Relaxed structures: R-3m B6P(10-11) on P21/m ZrS3(001)

3 cells of B6P(10-11) on 4 of ZrS3(001), with [1-10-1] along [100]; the film is strained by −0.6% and −2.3% in the plane and +0.5% along its normal. The learned potential PET-MAD placed the film on the substrate, for up to three pairs of terminations. DFT then relaxed up to 6 Å on each side of the interface, with the rest of the substrate held and the rest of the film rigid, and the same atoms of each slab alone.

The interface (144 B, 24 P, 72 S and 24 Zr atoms), relaxed in r2SCAN+rVV10:
264
Lattice="0 5.1429 0 -14.5468 0 0 0 0 57.6" pbc="T T F"
S -13.644 1.978 6.967
S -10.007 1.978 6.967
S -6.37 1.978 6.967
S -2.734 1.978 6.967
S -13.637 5.057 6.96
S -10 5.057 6.96
S -6.364 5.057 6.96
S -2.727 5.057 6.96
Zr -11.821 0.947 8.536
Zr -8.184 0.947 8.536
Zr -4.548 0.947 8.536
Zr -0.911 0.947 8.536
S -11.819 3.519 9.448
S -8.183 3.519 9.448
S -4.546 3.519 9.448
S -0.909 3.519 9.448
S -13.639 0.942 10.4
S -10.002 0.942 10.4
S -6.365 0.942 10.4
S -2.728 0.942 10.4
Zr -13.638 3.515 11.311
Zr -10.001 3.515 11.311
Zr -6.364 3.515 11.311
Zr -2.728 3.515 11.311
S -11.819 2.474 12.871
S -8.183 2.474 12.871
S -4.546 2.474 12.871
S -0.909 2.474 12.871
S -11.819 4.537 12.891
S -8.183 4.537 12.891
S -4.546 4.537 12.891
S -0.909 4.537 12.891
S -13.638 1.086 15.911
S -10.001 1.086 15.911
S -6.364 1.086 15.911
S -2.728 1.086 15.911
S -13.638 3.149 15.931
S -10.001 3.149 15.931
S -6.364 3.149 15.931
S -2.728 3.149 15.931
Zr -11.819 2.108 17.491
Zr -8.183 2.108 17.491
Zr -4.546 2.108 17.491
Zr -0.909 2.108 17.491
S -11.819 4.681 18.388
S -8.183 4.681 18.388
S -4.546 4.681 18.388
S -0.909 4.681 18.388
S -13.638 2.108 19.361
S -10.001 2.108 19.361
S -6.364 2.108 19.361
S -2.728 2.108 19.361
Zr -13.638 4.681 20.258
Zr -10.001 4.681 20.258
Zr -6.364 4.681 20.258
Zr -2.728 4.681 20.258
S -11.819 0.56 21.837
S -8.183 0.56 21.837
S -4.546 0.56 21.837
S -0.909 0.56 21.837
S -11.819 3.64 21.818
S -8.183 3.64 21.818
S -4.546 3.64 21.818
S -0.909 3.64 21.818
S -13.638 2.251 24.857
S -10.001 2.251 24.857
S -6.364 2.251 24.857
S -2.728 2.251 24.857
S -13.638 4.315 24.877
S -10.001 4.315 24.877
S -6.364 4.315 24.877
S -2.728 4.315 24.877
Zr -11.819 3.274 26.437
Zr -8.183 3.274 26.437
Zr -4.546 3.274 26.437
Zr -0.909 3.274 26.437
S -11.823 0.707 27.279
S -8.256 0.716 27.282
S -0.954 0.701 27.311
S -4.533 0.721 27.431
S -13.613 3.2 28.292
S -10.021 3.319 28.331
S -6.359 3.307 28.339
S -2.704 3.316 28.362
Zr -13.609 0.532 29.11
Zr -10.066 0.826 29.215
Zr -6.556 0.766 29.154
Zr -2.59 0.837 29.261
S -4.625 4.919 30.644
S -8.383 4.975 30.67
S -0.171 1.918 30.814
S -11.933 5.021 30.813
S -1.052 4.686 30.865
S -6.791 2.347 31.242
S -3.162 2.343 31.487
S -10.284 2.398 31.495
P -4.133 0.738 32.404
P -13.642 2.725 32.382
P -9.083 3.919 32.381
B -11.905 0.023 32.743
B -1.289 4.686 32.807
B -7.117 1.629 32.943
B -2.31 3.224 32.926
B -10.859 1.448 32.987
B -6.137 3.001 32.974
B -12.581 1.488 33.394
B -0.603 3.213 33.436
B -2.907 4.82 33.414
B -10.291 5 33.418
B -5.481 1.506 33.519
B -7.768 3.137 33.533
B -11.544 4.049 34.215
B -13.081 5.132 34.182
B -6.708 0.564 34.297
B -1.671 0.604 34.298
B -8.245 1.659 34.313
B -1.832 2.279 34.307
B -3.381 3.377 34.316
B -0.189 4.719 34.278
B -9.87 1.284 34.41
B -11.362 2.363 34.38
B -5.016 2.985 34.358
B -6.526 4.048 34.358
B -12.618 1.417 35.152
B -5.483 1.507 35.224
B -7.756 3.124 35.235
B -0.626 3.245 35.171
B -2.897 4.838 35.175
B -10.35 4.949 35.177
B -12.029 4.997 35.617
B -7.158 1.554 35.685
B -2.291 3.281 35.679
B -1.277 4.73 35.834
B -11.001 1.3 35.859
B -6.132 3.005 35.867
P -13.839 2.401 36.23
P -9.007 4.123 36.25
P -4.121 0.687 36.25
P -12.677 4.048 37.141
P -7.832 0.613 37.177
P -2.969 2.341 37.172
B -10.691 1.712 37.522
B -5.842 3.426 37.522
B -0.993 5.14 37.522
B -14.516 1.446 37.73
B -9.667 3.16 37.73
B -4.818 4.875 37.73
B -1.629 1.479 38.199
B -9.076 1.61 38.202
B -11.327 3.193 38.199
B -4.227 3.325 38.202
B -6.478 4.908 38.199
B -13.925 5.039 38.202
B -2.116 0.015 39.016
B -10.303 0.661 39.013
B -11.814 1.729 39.016
B -5.454 2.376 39.013
B -6.965 3.443 39.016
B -0.606 4.09 39.013
B -5.27 0.695 39.135
B -13.46 1.341 39.136
B -0.421 2.409 39.135
B -8.611 3.055 39.136
B -10.119 4.123 39.135
B -3.762 4.769 39.136
B -1.647 1.46 39.95
B -9.095 1.588 39.95
B -11.345 3.175 39.95
B -4.246 3.302 39.95
B -6.497 4.889 39.95
B -13.944 5.016 39.95
B -10.755 1.623 40.421
B -5.906 3.337 40.421
B -1.058 5.052 40.421
B -0.034 1.357 40.628
B -9.732 3.071 40.628
B -4.883 4.785 40.628
P -7.741 0.742 40.995
P -2.892 2.457 40.995
P -12.59 4.171 40.995
P -11.428 0.673 41.918
P -6.579 2.387 41.918
P -1.73 4.101 41.918
B -4.587 0.057 42.284
B -14.285 1.772 42.284
B -9.436 3.486 42.284
B -3.563 1.506 42.491
B -13.261 3.22 42.491
B -8.412 4.934 42.491
B -5.223 1.539 42.961
B -12.671 1.67 42.964
B -0.374 3.253 42.961
B -7.822 3.385 42.964
B -10.072 4.967 42.961
B -2.973 5.099 42.964
B -5.71 0.074 43.778
B -13.898 0.721 43.775
B -0.861 1.789 43.778
B -9.049 2.436 43.775
B -10.559 3.503 43.778
B -4.2 4.15 43.775
B -8.864 0.754 43.897
B -2.508 1.401 43.898
B -4.016 2.469 43.897
B -12.206 3.115 43.898
B -13.713 4.183 43.897
B -7.357 4.829 43.898
B -5.242 1.52 44.711
B -12.69 1.647 44.712
B -0.393 3.234 44.711
B -7.841 3.362 44.712
B -10.091 4.949 44.711
B -2.992 5.076 44.712
B -14.35 1.683 45.183
B -9.501 3.397 45.183
B -4.652 5.111 45.183
B -3.628 1.417 45.39
B -13.326 3.131 45.39
B -8.477 4.845 45.39
P -11.335 0.802 45.757
P -6.486 2.516 45.757
P -1.637 4.231 45.757
P -0.475 0.732 46.666
P -10.172 2.447 46.666
P -5.324 4.161 46.666
B -8.175 0.128 47.062
B -3.326 1.842 47.062
B -13.024 3.556 47.062
B -7.161 1.562 47.255
B -2.312 3.276 47.255
B -12.01 4.99 47.255
B -6.55 0.001 47.72
B -8.836 1.617 47.72
B -1.701 1.715 47.72
B -3.987 3.331 47.72
B -11.399 3.43 47.72
B -13.685 5.045 47.72
B -9.282 0.143 48.553
B -12.505 0.849 48.621
B -2.945 0.803 48.551
B -6.052 1.429 48.62
B -4.433 1.857 48.553
B -12.643 2.518 48.551
B -7.656 2.563 48.621
B -1.203 3.144 48.62
B -14.131 3.571 48.553
B -7.794 4.232 48.551
B -2.807 4.278 48.621
B -10.901 4.858 48.62
B -8.904 1.644 49.518
B -1.652 1.661 49.518
B -11.35 3.376 49.518
B -4.055 3.359 49.518
B -13.753 5.073 49.518
B -6.501 5.09 49.518
B -8.141 0.173 49.849
B -3.292 1.888 49.849
B -12.99 3.602 49.849
B -7.164 1.557 49.965
B -2.315 3.271 49.965
B -12.013 4.985 49.965
P -0.692 0.423 50.666
P -10.39 2.137 50.666
P -5.541 3.851 50.666

The strained slab of R-3m B6P(10-11) alone (144 B and 24 P atoms), relaxed in r2SCAN+rVV10:
168
Lattice="0 5.1429 0 -14.5468 0 0 0 0 32" pbc="T T F"
P -4.211 0.631 6.726
P -13.391 3.023 6.87
P -9.525 3.462 6.87
B -2.228 3.416 7.545
B -12.262 4.739 7.528
B -10.672 1.73 7.558
B -7.047 1.687 7.627
B -6.13 3.074 7.572
B -1.318 4.792 7.677
B -12.464 1.573 7.887
B -7.859 3.127 7.928
B -0.496 3.362 7.942
B -10.449 4.931 7.869
B -5.394 1.532 7.963
B -2.971 4.952 7.963
B -1.778 2.369 8.822
B -3.386 3.449 8.845
B -13.13 0.148 8.873
B -6.664 0.59 8.872
B -9.832 1.208 8.926
B -8.209 1.623 8.877
B -5.028 3.023 8.922
B -11.567 4.057 8.94
B -6.573 4.067 8.899
B -1.7 0.706 8.952
B -11.31 2.377 9.015
B -0.197 4.849 8.978
B -7.791 3.133 9.745
B -12.572 1.505 9.758
B -5.464 1.546 9.762
B -0.592 3.316 9.752
B -2.929 4.902 9.762
B -10.364 4.96 9.755
B -2.284 3.342 10.221
B -7.132 1.587 10.252
B -12.022 5.094 10.276
B -6.149 3.037 10.41
B -1.303 4.788 10.431
B -10.969 1.304 10.463
P -4.136 0.739 10.83
P -13.813 2.469 10.822
P -9.014 4.137 10.803
P -7.835 0.641 11.735
P -2.963 2.389 11.728
P -12.673 4.108 11.748
B -0.991 0.041 12.1
B -10.689 1.755 12.1
B -5.84 3.47 12.1
B -14.514 1.49 12.308
B -9.665 3.204 12.308
B -4.816 4.918 12.308
B -1.627 1.523 12.777
B -9.075 1.654 12.78
B -11.325 3.237 12.777
B -4.226 3.368 12.78
B -6.476 4.951 12.777
B -13.924 5.083 12.78
B -2.115 0.058 13.594
B -10.302 0.705 13.591
B -11.812 1.772 13.594
B -5.453 2.419 13.591
B -6.963 3.487 13.594
B -0.604 4.134 13.591
B -5.269 0.738 13.713
B -13.459 1.385 13.714
B -0.42 2.453 13.713
B -8.61 3.099 13.714
B -10.118 4.167 13.713
B -3.761 4.813 13.714
B -1.646 1.504 14.528
B -9.094 1.631 14.528
B -11.344 3.218 14.528
B -4.245 3.346 14.528
B -6.495 4.933 14.528
B -13.943 5.06 14.528
B -10.754 1.667 14.999
B -5.905 3.381 14.999
B -1.056 5.095 14.999
B -0.033 1.401 15.206
B -9.731 3.115 15.206
B -4.882 4.829 15.206
P -7.739 0.786 15.573
P -2.89 2.5 15.573
P -12.588 4.215 15.573
P -11.426 0.717 16.496
P -6.577 2.431 16.496
P -1.728 4.145 16.496
B -4.586 0.101 16.862
B -14.284 1.815 16.862
B -9.435 3.53 16.862
B -3.562 1.55 17.07
B -13.26 3.264 17.07
B -8.411 4.978 17.07
B -2.971 0 17.542
B -5.222 1.583 17.539
B -12.669 1.714 17.542
B -0.373 3.297 17.539
B -7.82 3.428 17.542
B -10.071 5.011 17.539
B -5.709 0.118 18.356
B -13.896 0.765 18.353
B -0.86 1.832 18.356
B -9.047 2.479 18.353
B -10.558 3.547 18.356
B -4.199 4.194 18.353
B -8.863 0.798 18.475
B -2.506 1.444 18.476
B -4.014 2.512 18.475
B -12.204 3.159 18.476
B -13.712 4.227 18.475
B -7.355 4.873 18.476
B -5.241 1.564 19.29
B -12.688 1.691 19.29
B -0.392 3.278 19.29
B -7.839 3.405 19.29
B -10.089 4.992 19.29
B -2.99 5.12 19.29
B -4.651 0.012 19.761
B -14.348 1.727 19.761
B -9.499 3.441 19.761
B -3.627 1.46 19.968
B -13.325 3.175 19.968
B -8.476 4.889 19.968
P -11.334 0.846 20.335
P -6.485 2.56 20.335
P -1.636 4.274 20.335
P -0.473 0.776 21.244
P -10.171 2.49 21.244
P -5.322 4.205 21.244
B -8.174 0.171 21.64
B -3.325 1.886 21.64
B -13.023 3.6 21.64
B -7.16 1.606 21.833
B -2.311 3.32 21.833
B -12.009 5.034 21.833
B -6.549 0.045 22.298
B -8.835 1.661 22.298
B -1.7 1.759 22.298
B -3.986 3.375 22.298
B -11.398 3.473 22.298
B -13.684 5.089 22.298
B -9.28 0.186 23.131
B -2.944 0.847 23.13
B -4.431 1.901 23.131
B -12.642 2.561 23.13
B -14.129 3.615 23.131
B -7.793 4.276 23.13
B -12.504 0.893 23.199
B -6.051 1.473 23.198
B -7.655 2.607 23.199
B -1.202 3.187 23.198
B -2.806 4.321 23.199
B -10.9 4.902 23.198
B -8.903 1.688 24.096
B -1.651 1.705 24.096
B -11.349 3.419 24.096
B -4.054 3.402 24.096
B -13.752 5.117 24.096
B -6.5 5.134 24.096
B -8.14 0.217 24.427
B -3.291 1.931 24.427
B -12.989 3.646 24.427
B -7.163 1.601 24.543
B -2.314 3.315 24.543
B -12.012 5.029 24.543
P -0.691 0.466 25.244
P -10.389 2.181 25.244
P -5.54 3.895 25.244
